Relaxed crystal structures

TaCo3 (Pmma), relaxed in r2SCAN:
{"group": "Pmma", "cell": {"a": 4.063, "b": 3.11, "c": 8.039}, "sites": [["Ta", "2e", 0.25, 0, 0.1436], ["Co", "2f", 0.25, 0.5, 0.8737], ["Co", "2e", 0.25, 0, 0.6241], ["Co", "2f", 0.25, 0.5, 0.3951]]}

TaCo3 (Pmma), no spin, relaxed in r2SCAN:
{"group": "Pmma", "cell": {"a": 3.598, "b": 3.577, "c": 7.36}, "sites": [["Ta", "2e", 0.25, 0, 0.1532], ["Co", "2f", 0.25, 0.5, 0.8644], ["Co", "2e", 0.25, 0, 0.6173], ["Co", "2f", 0.25, 0.5, 0.3915]]}

TaCo3 (P63/mmc), relaxed in r2SCAN:
{"group": "P6_3/mmc", "cell": {"a": 5.125, "c": 12.494}, "sites": [["Ta", "2b", 0, 0, 0.25], ["Ta", "4f", "1/3", "2/3", 0.0891], ["Co", "6h", 0.5089, 0.0178, 0.25], ["Co", "12k", 0.1665, 0.333, 0.5821]]}

TaCo3 (I4/mmm), relaxed in r2SCAN:
{"group": "I4/mmm", "cell": {"a": 3.594, "c": 15.013}, "sites": [["Ta", "4e", 0, 0, 0.1182], ["Co", "4c", 0, 0.5, 0], ["Co", "4d", 0, 0.5, 0.25], ["Co", "4e", 0, 0, 0.3783]]}

TcCo3 (P63/mmc), relaxed in r2SCAN:
{"group": "P6_3/mmc", "cell": {"a": 5.073, "c": 4.075}, "sites": [["Tc", "2c", "1/3", "2/3", 0.25], ["Co", "6h", 0.8356, 0.6712, 0.25]]}

TaCo3 (P63/mmc), relaxed in r2SCAN:
{"group": "P6_3/mmc", "cell": {"a": 5.155, "c": 4.145}, "sites": [["Ta", "2c", "1/3", "2/3", 0.25], ["Co", "6h", 0.8421, 0.6842, 0.25]]}
